Relaxed surfaces of MgNiP2S6 (P21)

Miller indices refer to the conventional cell with roughly a = 5.9 Å, b = 12.9 Å, c = 5.9 Å, beta = 120.0°. A slab's termination, or an adsorbate's site, needn't be the most stable one. Unless it was free, the lattice is the bulk crystal's, which may come from another functional.

A (010) slab (2 Mg, 2 Ni, 4 P and 12 S atoms), relaxed in r2SCAN+rVV10 with the first 8 atoms held:
20
Lattice="5.9297 0 0 -2.9636 5.1331 0 0 0 23.9353" pbc="T T F"
P -0.512 4.275 9.83
S 3.514 0.81 10.321
S 0.403 2.528 10.329
S -2.484 4.363 10.322
S 1.503 0.767 13.606
S 4.383 2.609 13.61
S 1.574 4.324 13.608
P 3.475 0.856 14.099
S 1.393 0.806 7.158
S -1.417 2.528 7.159
S 1.461 4.368 7.158
P -0.508 4.278 7.655
Ni 5.422 0.856 8.742
Mg 2.453 2.569 8.738
Mg 0.51 2.567 15.192
Ni -2.455 4.278 15.194
P 3.474 0.856 16.275
S 5.444 0.768 16.773
S 2.566 2.605 16.774
S -0.551 4.328 16.773
